Relaxed structures from a DFT study of these cases:
- tetrakis(dimethylamido)hafnium adsorbed on a full inhibitor layer of CF3COOH (bound by CF3COOH → C2OF3* + O* + ½ H2; 3.4 per nm²) on bare W(110)
- the reaction Hf(NMe2)4 → C8H23HfN4* + H* (by C-H scission; Hf(NMe2)4 = tetrakis(dimethylamido)hafnium) at a full inhibitor layer of CF3COOH (bound by CF3COOH → C2OF3* + O* + ½ H2; 3.4 per nm²) on bare W(110)
- tetrakis(dimethylamido)hafnium adsorbed on a full inhibitor layer of CF3COOH (bound by CF3COOH → C2OF3* + O* + ½ H2; 3.4 per nm²), less one molecule per cell, on bare W(110)
- the reaction Hf(NMe2)4 → C8H23HfN4* + H* (by C-H scission; Hf(NMe2)4 = tetrakis(dimethylamido)hafnium) at a full inhibitor layer of CF3COOH (bound by CF3COOH → C2OF3* + O* + ½ H2; 3.4 per nm²), less one molecule per cell, on bare W(110)

They can include metastable forms and reference structures, such as a clean host or a free molecule. Learned potentials proposed many of the starting structures, and made any amorphous part.

A slab (C18F15H24HfN4O10W84), relaxed in r2SCAN+rVV10 with the first 42 atoms held:
156
Lattice="12.9382 0 0 -5.9863 11.47 0 0 0 30" pbc="T T F"
W 3.862 0.273 6
W 11.586 0.819 6
W 6.373 1.365 6
W 1.159 1.912 6
W 8.883 2.458 6
W 3.669 3.004 6
W -1.545 3.55 6
W 6.179 4.096 6
W 0.965 4.643 6
W 8.69 5.189 6
W 3.476 5.735 6
W -1.738 6.281 6
W 5.986 6.827 6
W 0.772 7.374 6
W 8.497 7.92 6
W 3.283 8.466 6
W -1.931 9.012 6
W 5.793 9.558 6
W 0.579 10.104 6
W -4.635 10.651 6
W 3.09 11.197 6
W 0 0 8.235
W 7.724 0.546 8.235
W 2.51 1.092 8.235
W 10.235 1.639 8.235
W 5.021 2.185 8.235
W -0.193 2.731 8.235
W 7.531 3.277 8.235
W 2.317 3.823 8.235
W 10.042 4.37 8.235
W 4.828 4.916 8.235
W -0.386 5.462 8.235
W 7.338 6.008 8.235
W 2.124 6.554 8.235
W -3.09 7.101 8.235
W 4.635 7.647 8.235
W -0.579 8.193 8.235
W 7.145 8.739 8.235
W 1.931 9.285 8.235
W -3.283 9.832 8.235
W 4.441 10.378 8.235
W -0.772 10.924 8.235
W 3.692 2.992 10.413
W -1.74 6.274 10.449
W 8.514 7.927 10.443
W -1.912 9.022 10.429
W 3.87 0.275 10.465
W 11.585 0.813 10.453
W 6.377 1.381 10.509
W 1.16 1.897 10.497
W 8.894 2.457 10.474
W -1.533 3.55 10.484
W 6.153 4.118 10.498
W 0.958 4.627 10.464
W 8.668 5.182 10.501
W 3.464 5.731 10.471
W 5.981 6.84 10.481
W 0.78 7.37 10.462
W 3.297 8.477 10.492
W 5.809 9.58 10.536
W 0.591 10.128 10.499
W -4.634 10.63 10.513
W 3.073 11.21 10.491
W 2.555 1.057 12.611
W 2.401 3.761 12.628
W 2.072 6.472 12.628
W -3.075 7.115 12.569
W -0.617 8.131 12.603
W 10.288 1.771 12.7
W 5.025 2.16 12.72
W -0.23 2.715 12.681
W 7.528 3.267 12.704
W 10.008 4.364 12.682
W 4.823 4.874 12.676
W -0.348 5.485 12.69
W 7.351 6.138 12.737
W 4.569 7.718 12.681
W 7.154 8.645 12.747
W 1.878 9.239 12.716
W -3.235 9.844 12.675
W 4.37 10.488 12.714
W -0.745 10.88 12.686
W 12.843 0.132 12.773
W 7.82 0.608 12.786
H -1.366 6.852 13.766
O 6.033 0.779 13.907
O 9.069 5.814 13.871
O 2.879 7.826 13.86
O 0.187 9.47 13.889
O 2.709 10.614 13.931
C -4.474 11.173 14.149
C 6.032 3.635 14.221
C 1.34 4.716 14.196
O 6.199 5.068 14.2
C 5.624 9.134 14.183
O -4.542 9.705 14.208
O 9.042 1.578 14.307
C 9.017 3.01 14.253
O -0.003 4.182 14.255
O 5.702 10.576 14.27
C 1.81 0.146 15.547
F 2.001 1.467 15.635
C 5.695 3.186 15.635
C 9.337 3.553 15.645
C 1.691 5.125 15.6
F 5.119 7.311 15.587
C 5.309 8.647 15.568
F 4.553 2.45 15.675
F 10.525 4.229 15.677
F 2.932 5.612 15.707
H -2.52 6.699 15.673
H 0.985 10.553 15.845
H -0.893 7.573 16.021
F -3.043 11.02 16.038
F 8.414 4.429 16.086
F 0.848 6.082 16.097
F 4.218 9.227 16.09
F 6.651 2.397 16.165
C -1.959 7.472 16.198
F 6.315 8.902 16.437
F -5.154 11.295 16.42
F 1.592 4.087 16.452
F 5.517 4.215 16.469
H 8.532 7.399 16.518
F 9.439 2.584 16.558
H -0.352 11.322 16.687
H 1.989 8.496 16.763
C 0.615 10.82 16.837
N -2.534 8.24 17.039
H -4.444 9.067 17.13
C -3.973 8.093 17.241
H 7.289 0.08 17.28
N 0.474 9.632 17.679
C 1.702 8.868 17.752
H 3.409 1.649 18.107
H 2.528 9.488 18.12
H 8.781 7.728 18.255
H 5.117 1.298 18.412
H 1.59 8.015 18.423
Hf -1.346 9.501 18.451
H -0.385 6.89 18.649
C 4.108 1.172 18.806
H 1.695 0.018 18.885
N -2.187 11.238 18.983
C -3.522 11.035 19.523
H -3.758 9.962 19.601
C -0.781 6.911 19.671
H 4.047 1.71 19.76
H -1.504 6.088 19.754
N -1.401 8.193 19.97
H 0.058 6.697 20.345
H -3.622 11.454 20.533
C -1.951 8.235 21.307
H -2.727 7.47 21.446
H -2.391 9.212 21.51
H -1.174 8.053 22.061

A slab (C16F12H24HfN4O8W84), relaxed in r2SCAN+rVV10 with the first 42 atoms held:
149
Lattice="12.9382 0 0 -5.9863 11.47 0 0 0 27.5" pbc="T T F"
W 3.862 0.273 6
W 11.586 0.819 6
W 6.373 1.365 6
W 1.159 1.912 6
W 8.883 2.458 6
W 3.669 3.004 6
W -1.545 3.55 6
W 6.179 4.096 6
W 0.965 4.643 6
W 8.69 5.189 6
W 3.476 5.735 6
W -1.738 6.281 6
W 5.986 6.827 6
W 0.772 7.374 6
W 8.497 7.92 6
W 3.283 8.466 6
W -1.931 9.012 6
W 5.793 9.558 6
W 0.579 10.104 6
W -4.635 10.651 6
W 3.09 11.197 6
W 0 0 8.235
W 7.724 0.546 8.235
W 2.51 1.092 8.235
W 10.235 1.639 8.235
W 5.021 2.185 8.235
W -0.193 2.731 8.235
W 7.531 3.277 8.235
W 2.317 3.823 8.235
W 10.042 4.37 8.235
W 4.828 4.916 8.235
W -0.386 5.462 8.235
W 7.338 6.008 8.235
W 2.124 6.554 8.235
W -3.09 7.101 8.235
W 4.635 7.647 8.235
W -0.579 8.193 8.235
W 7.145 8.739 8.235
W 1.931 9.285 8.235
W -3.283 9.832 8.235
W 4.441 10.378 8.235
W -0.772 10.924 8.235
W 11.625 0.817 10.414
W -1.785 6.278 10.425
W -1.911 9 10.429
W 3.873 0.271 10.471
W 6.392 1.384 10.498
W 1.178 1.914 10.502
W 8.903 2.458 10.473
W 3.693 3.011 10.471
W -1.541 3.552 10.475
W 6.174 4.124 10.503
W 0.967 4.632 10.474
W 8.666 5.176 10.519
W 3.462 5.739 10.478
W 5.976 6.829 10.473
W 0.763 7.361 10.469
W 8.481 7.927 10.484
W 3.284 8.467 10.486
W 5.798 9.575 10.496
W 0.594 10.124 10.475
W -4.62 10.645 10.48
W 3.101 11.203 10.498
W 2.534 1.03 12.63
W 10.38 1.71 12.628
W 4.974 2.132 12.64
W -0.457 5.516 12.632
W 2.104 6.443 12.638
W -3.093 7.142 12.626
W -0.635 8.117 12.597
W -3.206 9.798 12.642
W -0.01 0.082 12.71
W 7.776 0.584 12.741
W -0.171 2.712 12.676
W 2.377 3.815 12.72
W 9.966 4.381 12.741
W 4.844 4.887 12.69
W 4.598 7.688 12.675
W 7.071 8.747 12.651
W 1.91 9.206 12.705
W 4.421 10.525 12.671
W -0.706 10.918 12.663
W 7.495 3.227 12.788
W 7.316 6.142 12.759
O 0.179 9.481 13.824
O 9.029 5.81 13.891
O 2.897 7.841 13.851
O 2.755 10.636 13.872
C 9.356 2.648 14.231
O 1.029 3.62 14.242
C 0.914 5.07 14.182
O 7.377 10.207 14.18
C -4.254 10.855 14.166
O 8.098 1.941 14.312
C 6.207 4.016 14.266
O 6.127 5.401 14.361
H 5.205 8.017 14.766
H 5.019 10.44 15.003
F 5.201 2.095 15.146
H 0.529 11.298 15.41
C 5.649 3.358 15.501
F 3.029 0.695 15.629
C 9.765 3.046 15.626
F 11.019 3.535 15.646
C 1.128 5.587 15.577
F 0.924 6.925 15.647
C -4.031 11.351 15.565
C 4.991 7.909 15.904
F 0.902 0.575 16.045
F 4.603 4.004 16.026
F 2.378 5.355 16.034
H 4.468 6.96 16.03
H -1.042 9.506 15.975
C 4.95 10.25 16.112
F 8.976 3.977 16.186
H 6.016 7.845 16.298
H 7.965 0.054 16.39
N 4.267 9.024 16.371
H 5.995 10.236 16.447
F -3.818 10.342 16.435
C 0.935 11.193 16.433
F 9.741 1.978 16.462
F 6.523 3.169 16.489
F 0.29 5.017 16.458
H 4.436 11.11 16.54
N 0.817 9.836 16.908
C -0.567 9.412 16.962
H 6.364 0.43 17.065
H -0.65 8.367 17.262
Hf 2.531 8.952 17.566
H -1.15 10.027 17.662
H 4.31 6.357 18.274
H 3.029 5.167 18.509
N 2.393 7.18 18.518
H 7.934 0.424 18.761
C 3.378 6.163 18.809
H 0.619 6.064 18.868
N 3.195 10.22 19.003
H 0.464 7.812 19.088
H 9.614 0.811 19.166
C 1.144 6.961 19.223
C 8.794 0.1 19.346
H 4.604 8.748 19.542
H 5.188 10.414 19.679
C 4.309 9.766 19.812
H 3.608 6.126 19.884
H 1.309 6.856 20.304
H 8.527 0.176 20.41
H 4.058 9.765 20.883

A slab (C16F12H24HfN4O8W84), relaxed in r2SCAN+rVV10 with the first 42 atoms held:
149
Lattice="12.9382 0 0 -5.9863 11.47 0 0 0 27.5" pbc="T T F"
W 3.862 0.273 6
W 11.586 0.819 6
W 6.373 1.365 6
W 1.159 1.912 6
W 8.883 2.458 6
W 3.669 3.004 6
W -1.545 3.55 6
W 6.179 4.096 6
W 0.965 4.643 6
W 8.69 5.189 6
W 3.476 5.735 6
W -1.738 6.281 6
W 5.986 6.827 6
W 0.772 7.374 6
W 8.497 7.92 6
W 3.283 8.466 6
W -1.931 9.012 6
W 5.793 9.558 6
W 0.579 10.104 6
W -4.635 10.651 6
W 3.09 11.197 6
W 0 0 8.235
W 7.724 0.546 8.235
W 2.51 1.092 8.235
W 10.235 1.639 8.235
W 5.021 2.185 8.235
W -0.193 2.731 8.235
W 7.531 3.277 8.235
W 2.317 3.823 8.235
W 10.042 4.37 8.235
W 4.828 4.916 8.235
W -0.386 5.462 8.235
W 7.338 6.008 8.235
W 2.124 6.554 8.235
W -3.09 7.101 8.235
W 4.635 7.647 8.235
W -0.579 8.193 8.235
W 7.145 8.739 8.235
W 1.931 9.285 8.235
W -3.283 9.832 8.235
W 4.441 10.378 8.235
W -0.772 10.924 8.235
W 11.621 0.813 10.419
W -1.785 6.277 10.425
W -1.909 8.998 10.43
W 3.875 0.27 10.47
W 6.387 1.386 10.496
W 1.177 1.914 10.501
W 8.901 2.459 10.472
W 3.69 3.012 10.47
W -1.541 3.552 10.474
W 6.173 4.124 10.503
W 0.966 4.633 10.474
W 8.666 5.177 10.519
W 3.461 5.738 10.477
W 5.979 6.831 10.47
W 0.764 7.36 10.471
W 8.48 7.927 10.485
W 3.289 8.471 10.49
W 5.8 9.578 10.498
W 0.595 10.123 10.478
W -4.619 10.646 10.478
W 3.095 11.206 10.493
W 2.532 1.031 12.629
W 10.381 1.703 12.624
W 4.967 2.128 12.642
W -0.459 5.515 12.629
W 2.106 6.443 12.64
W -3.092 7.141 12.626
W -0.634 8.116 12.599
W -3.205 9.796 12.636
W -0.006 0.08 12.716
W 7.774 0.584 12.73
W -0.171 2.713 12.674
W 2.377 3.816 12.719
W 9.964 4.382 12.74
W 4.845 4.887 12.683
W 4.599 7.691 12.652
W 7.069 8.742 12.651
W 1.911 9.209 12.711
W 4.428 10.522 12.702
W -0.705 10.918 12.668
W 7.488 3.234 12.785
W 7.313 6.148 12.768
O 2.936 7.839 13.842
O 0.182 9.478 13.828
O 9.028 5.809 13.893
O 2.712 10.653 13.882
C 9.356 2.66 14.217
O 1.029 3.613 14.242
C 0.913 5.06 14.176
O 7.4 10.211 14.176
C -4.23 10.863 14.164
O 8.1 1.945 14.3
C 6.202 4.026 14.264
O 6.122 5.409 14.362
H 4.949 10.047 14.72
F 5.168 2.108 15.111
H 4.992 7.707 15.272
H 0.202 11.216 15.444
C 5.626 3.366 15.489
C 9.77 3.044 15.611
F 11.001 3.586 15.626
C 1.103 5.591 15.568
F 0.91 6.927 15.613
C -3.997 11.309 15.579
F 3.1 0.595 15.681
C 4.911 10.236 15.874
F 4.582 4.013 16.009
H 4.479 11.227 16.01
F 0.963 0.569 16.07
F 2.34 5.355 16.062
H 5.983 10.243 16.107
F 8.949 3.923 16.207
H -0.919 9.076 16.186
H 7.491 0.397 16.444
F 9.808 1.954 16.42
F 0.241 5.04 16.44
C 4.833 7.936 16.351
F -3.846 10.262 16.415
F 6.488 3.151 16.482
N 4.19 9.212 16.501
C 0.566 11.298 16.484
H 4.235 7.124 16.765
H 5.837 7.918 16.8
H 5.816 0.435 17.03
N 0.746 10.001 17.092
C -0.496 9.268 17.184
H -0.344 8.307 17.676
H 1.786 7.089 17.787
Hf 2.628 9.746 17.836
H -1.249 9.833 17.751
H 11.056 0.946 18.62
H 8.775 2.043 18.7
C 2.105 7.047 18.833
H 5.155 10.662 18.837
N 3.195 11.437 18.763
H 7.358 1 18.897
H 2.854 6.246 18.91
C 10.583 0.091 19.122
C 8.407 1.122 19.17
N 2.635 8.33 19.253
H 1.229 6.751 19.426
H 10.709 0.226 20.206
H 8.456 1.261 20.259
C 3.062 8.335 20.634
H 3.848 7.588 20.813
H 3.452 9.317 20.905
H 2.228 8.101 21.31

A slab (C16F12H24HfN4O8W84), relaxed in r2SCAN+rVV10 with the first 42 atoms held:
149
Lattice="12.9382 0 0 -5.9863 11.47 0 0 0 27.5" pbc="T T F"
W 3.862 0.273 6
W 11.586 0.819 6
W 6.373 1.365 6
W 1.159 1.912 6
W 8.883 2.458 6
W 3.669 3.004 6
W -1.545 3.55 6
W 6.179 4.096 6
W 0.965 4.643 6
W 8.69 5.189 6
W 3.476 5.735 6
W -1.738 6.281 6
W 5.986 6.827 6
W 0.772 7.374 6
W 8.497 7.92 6
W 3.283 8.466 6
W -1.931 9.012 6
W 5.793 9.558 6
W 0.579 10.104 6
W -4.635 10.651 6
W 3.09 11.197 6
W 0 0 8.235
W 7.724 0.546 8.235
W 2.51 1.092 8.235
W 10.235 1.639 8.235
W 5.021 2.185 8.235
W -0.193 2.731 8.235
W 7.531 3.277 8.235
W 2.317 3.823 8.235
W 10.042 4.37 8.235
W 4.828 4.916 8.235
W -0.386 5.462 8.235
W 7.338 6.008 8.235
W 2.124 6.554 8.235
W -3.09 7.101 8.235
W 4.635 7.647 8.235
W -0.579 8.193 8.235
W 7.145 8.739 8.235
W 1.931 9.285 8.235
W -3.283 9.832 8.235
W 4.441 10.378 8.235
W -0.772 10.924 8.235
W 11.607 0.82 10.386
W -1.788 6.28 10.431
W 3.874 0.276 10.48
W 6.396 1.382 10.505
W 1.177 1.919 10.498
W 8.898 2.46 10.471
W 3.695 3.008 10.474
W -1.544 3.553 10.477
W 6.177 4.12 10.498
W 0.961 4.635 10.47
W 8.666 5.17 10.518
W 3.459 5.735 10.467
W 5.976 6.833 10.474
W 0.759 7.367 10.472
W 8.487 7.935 10.482
W 3.283 8.465 10.495
W -1.919 9.023 10.454
W 5.8 9.574 10.489
W 0.594 10.121 10.482
W -4.608 10.647 10.487
W 3.1 11.199 10.496
W 2.567 1.018 12.649
W 10.375 1.696 12.613
W 4.994 2.139 12.639
W -0.459 5.52 12.626
W 2.109 6.448 12.645
W -3.095 7.114 12.597
W 4.587 7.665 12.647
W -0.633 8.131 12.605
W -0.035 0.132 12.66
W -0.168 2.73 12.678
W 2.385 3.819 12.705
W 4.845 4.889 12.683
W 7.092 8.731 12.681
W 1.907 9.222 12.713
W -3.266 9.827 12.7
W 4.461 10.527 12.669
W -0.696 10.917 12.67
W 7.799 0.566 12.752
W 7.501 3.212 12.798
W 9.963 4.364 12.754
W 7.309 6.124 12.764
H 5.421 9.016 13.714
O 9.032 5.812 13.893
O 2.924 7.833 13.869
O 0.172 9.485 13.861
O 2.792 10.615 13.901
C 9.377 2.611 14.236
O 1.021 3.635 14.223
C 0.927 5.097 14.175
O -4.612 9.595 14.247
C -4.638 11.04 14.17
O 8.103 1.922 14.324
C 6.169 3.954 14.266
O 6.107 5.352 14.361
F 5.187 2.059 15.255
F 2.269 1.378 15.359
C 1.734 0.132 15.506
C 5.625 3.334 15.525
C 9.827 2.902 15.64
C 1.051 5.566 15.593
H 0.674 11.216 15.553
F 11.089 3.359 15.678
F 0.965 6.913 15.701
H 5.569 7.502 15.69
H 4.668 10.705 15.815
H 6.091 9.635 15.947
F 4.576 4.002 16.037
H -0.978 9.523 16.001
F 2.225 5.209 16.179
C 4.6 7.664 16.165
F -3.339 10.861 16.156
F 9.067 3.801 16.292
H 3.929 6.815 16.268
F 0.689 0.271 16.353
F 9.8 1.771 16.403
F 0.083 5.054 16.377
C 5.162 9.944 16.428
F 6.516 3.219 16.517
N 4.253 8.813 16.604
C 1.026 11.14 16.588
H 2.102 11.368 16.56
C -0.625 9.439 17.035
N 0.773 9.811 17.124
H 6.518 0.455 17.175
H -0.776 8.406 17.349
H 5.373 10.392 17.398
H -1.25 10.092 17.658
Hf 2.426 9.005 17.889
H 0.889 5.624 18.63
H 8.264 0.63 18.686
H 3.334 5.373 18.713
H 0.185 7.237 18.752
N 2.293 7.203 18.764
H 4.358 6.795 18.919
C 1.009 6.607 19.097
H 9.944 0.824 19.197
C 3.393 6.36 19.191
N 3.261 10.302 19.184
C 9.022 0.254 19.371
H 4.447 8.747 19.985
H 5.21 10.344 20.001
C 4.255 9.814 20.124
H 0.901 6.488 20.183
H 3.39 6.208 20.279
H 8.69 0.465 20.396
H 3.931 9.957 21.163

A slab (C16F12H24HfN4O8W84), relaxed in r2SCAN+rVV10 with the first 42 atoms held:
149
Lattice="12.9382 0 0 -5.9863 11.47 0 0 0 27.5" pbc="T T F"
W 3.862 0.273 6
W 11.586 0.819 6
W 6.373 1.365 6
W 1.159 1.912 6
W 8.883 2.458 6
W 3.669 3.004 6
W -1.545 3.55 6
W 6.179 4.096 6
W 0.965 4.643 6
W 8.69 5.189 6
W 3.476 5.735 6
W -1.738 6.281 6
W 5.986 6.827 6
W 0.772 7.374 6
W 8.497 7.92 6
W 3.283 8.466 6
W -1.931 9.012 6
W 5.793 9.558 6
W 0.579 10.104 6
W -4.635 10.651 6
W 3.09 11.197 6
W 0 0 8.235
W 7.724 0.546 8.235
W 2.51 1.092 8.235
W 10.235 1.639 8.235
W 5.021 2.185 8.235
W -0.193 2.731 8.235
W 7.531 3.277 8.235
W 2.317 3.823 8.235
W 10.042 4.37 8.235
W 4.828 4.916 8.235
W -0.386 5.462 8.235
W 7.338 6.008 8.235
W 2.124 6.554 8.235
W -3.09 7.101 8.235
W 4.635 7.647 8.235
W -0.579 8.193 8.235
W 7.145 8.739 8.235
W 1.931 9.285 8.235
W -3.283 9.832 8.235
W 4.441 10.378 8.235
W -0.772 10.924 8.235
W 11.608 0.819 10.388
W -1.788 6.281 10.429
W 3.874 0.275 10.479
W 6.396 1.381 10.504
W 1.176 1.919 10.498
W 8.897 2.459 10.472
W 3.695 3.009 10.473
W -1.545 3.553 10.477
W 6.177 4.119 10.498
W 0.962 4.635 10.469
W 8.665 5.17 10.518
W 3.459 5.736 10.467
W 5.977 6.834 10.474
W 0.76 7.367 10.473
W 8.487 7.935 10.481
W 3.284 8.465 10.497
W -1.918 9.022 10.453
W 5.801 9.575 10.491
W 0.595 10.12 10.484
W -4.609 10.647 10.487
W 3.1 11.198 10.498
W 2.566 1.017 12.645
W 10.375 1.695 12.609
W 4.992 2.135 12.639
W -0.46 5.519 12.622
W 2.109 6.449 12.644
W -3.093 7.113 12.598
W 4.587 7.667 12.645
W -0.632 8.129 12.605
W -0.032 0.131 12.667
W -0.165 2.728 12.68
W 2.384 3.821 12.703
W 4.846 4.89 12.681
W 7.091 8.732 12.682
W 1.906 9.222 12.719
W -3.264 9.825 12.696
W 4.46 10.527 12.673
W -0.695 10.915 12.67
W 7.799 0.567 12.754
W 7.495 3.216 12.8
W 9.962 4.364 12.752
W 7.311 6.127 12.764
H 5.425 9.011 13.721
O 9.034 5.813 13.894
O 2.933 7.83 13.875
O 0.169 9.482 13.867
O 2.788 10.618 13.908
C 9.374 2.621 14.228
O 1.027 3.626 14.23
C 0.914 5.082 14.173
O -4.604 9.591 14.245
C -4.627 11.037 14.173
O 8.103 1.926 14.325
C 6.171 3.975 14.268
O 6.106 5.372 14.361
F 5.142 2.087 15.216
F 2.257 1.379 15.374
C 1.786 0.109 15.505
C 5.604 3.353 15.515
H 0.44 11.18 15.537
C 9.835 2.901 15.626
C 1.053 5.583 15.576
F 0.908 6.927 15.648
F 11.061 3.445 15.66
H 5.121 7.603 15.729
H 4.834 10.85 15.738
F 4.565 4.029 16.028
H 6.079 9.589 15.961
F 2.263 5.3 16.134
F -3.224 10.858 16.088
H -0.843 9.144 16.187
F 9.026 3.719 16.326
C 4.249 7.94 16.295
F 0.779 0.17 16.407
F 9.903 1.743 16.353
F 0.142 5.052 16.412
C 5.222 10.085 16.42
F 6.482 3.194 16.514
H 3.463 7.218 16.492
H 7.701 0.3 16.589
C 0.721 11.292 16.591
N 4.155 9.135 16.729
H 6.004 0.516 17.066
C -0.536 9.328 17.223
N 0.745 10.002 17.267
H 5.539 10.594 17.329
H -0.485 8.37 17.741
H -1.313 9.939 17.698
H 1.551 7.255 17.891
Hf 2.519 9.79 18.132
H 7.691 1.476 18.627
H 9.336 2.081 18.832
H 2.584 6.261 18.923
C 1.874 7.098 18.928
N 3.133 11.464 19.041
C 8.612 1.343 19.194
H 11.158 0.476 19.357
H 0.983 6.789 19.49
N 2.466 8.31 19.475
H 4.761 10.244 19.625
C 4.392 11.274 19.742
H 8.401 1.562 20.249
H 4.291 11.457 20.82
C 2.857 8.161 20.858
H 3.609 7.37 20.978
H 3.273 9.092 21.242
H 1.996 7.891 21.484

A slab (C8F12O8W84), relaxed in r2SCAN+rVV10 with the first 42 atoms held:
112
Lattice="12.9382 0 0 -5.9863 11.47 0 0 0 25" pbc="T T F"
W 3.862 0.273 6
W 11.586 0.819 6
W 6.373 1.365 6
W 1.159 1.912 6
W 8.883 2.458 6
W 3.669 3.004 6
W -1.545 3.55 6
W 6.179 4.096 6
W 0.965 4.643 6
W 8.69 5.189 6
W 3.476 5.735 6
W -1.738 6.281 6
W 5.986 6.827 6
W 0.772 7.374 6
W 8.497 7.92 6
W 3.283 8.466 6
W -1.931 9.012 6
W 5.793 9.558 6
W 0.579 10.104 6
W -4.635 10.651 6
W 3.09 11.197 6
W 0 0 8.235
W 7.724 0.546 8.235
W 2.51 1.092 8.235
W 10.235 1.639 8.235
W 5.021 2.185 8.235
W -0.193 2.731 8.235
W 7.531 3.277 8.235
W 2.317 3.823 8.235
W 10.042 4.37 8.235
W 4.828 4.916 8.235
W -0.386 5.462 8.235
W 7.338 6.008 8.235
W 2.124 6.554 8.235
W -3.09 7.101 8.235
W 4.635 7.647 8.235
W -0.579 8.193 8.235
W 7.145 8.739 8.235
W 1.931 9.285 8.235
W -3.283 9.832 8.235
W 4.441 10.378 8.235
W -0.772 10.924 8.235
W 11.602 0.816 10.392
W -1.785 6.284 10.429
W 3.872 0.274 10.473
W 6.392 1.381 10.504
W 1.174 1.916 10.503
W 8.898 2.457 10.471
W 3.69 3.006 10.472
W -1.545 3.55 10.476
W 6.173 4.12 10.496
W 0.965 4.637 10.47
W 8.665 5.17 10.516
W 3.458 5.735 10.471
W 5.977 6.833 10.471
W 0.761 7.369 10.476
W 8.482 7.935 10.488
W 3.286 8.467 10.493
W -1.913 9.021 10.452
W 5.8 9.574 10.486
W 0.596 10.118 10.482
W -4.609 10.65 10.483
W 3.1 11.198 10.498
W 10.373 1.696 12.626
W 4.99 2.13 12.643
W -0.449 5.519 12.62
W 2.108 6.452 12.644
W -3.083 7.108 12.597
W 4.603 7.683 12.644
W -0.624 8.133 12.611
W -0.051 0.112 12.662
W 7.786 0.568 12.746
W 2.554 1.01 12.659
W -0.171 2.717 12.676
W 2.379 3.823 12.702
W 9.964 4.359 12.739
W 4.842 4.879 12.671
W 7.076 8.73 12.663
W 1.912 9.206 12.73
W -3.246 9.82 12.688
W 4.466 10.491 12.68
W -0.707 10.909 12.669
W 7.495 3.222 12.787
W 7.309 6.133 12.768
O 2.964 7.847 13.848
O 9.035 5.809 13.88
O 0.183 9.516 13.852
O 2.81 10.649 13.87
C -4.629 11.004 14.142
C 9.346 2.654 14.215
O 1.022 3.615 14.221
C 0.918 5.064 14.17
O -4.62 9.569 14.209
O 8.107 1.924 14.303
C 6.182 3.983 14.258
O 6.1 5.367 14.352
F 5.172 2.033 15.078
F 2.404 1.342 15.178
C 1.793 0.121 15.454
C 5.588 3.314 15.477
F 10.93 3.765 15.541
C 9.774 3.066 15.602
C 1.097 5.594 15.576
F 0.847 6.916 15.621
F 4.506 3.928 15.948
F 2.34 5.402 16.054
F -3.291 10.85 16.097
F 8.881 3.845 16.225
F 0.799 0.386 16.297
F 9.988 1.998 16.385
F 0.255 4.993 16.428
F 6.419 3.124 16.486
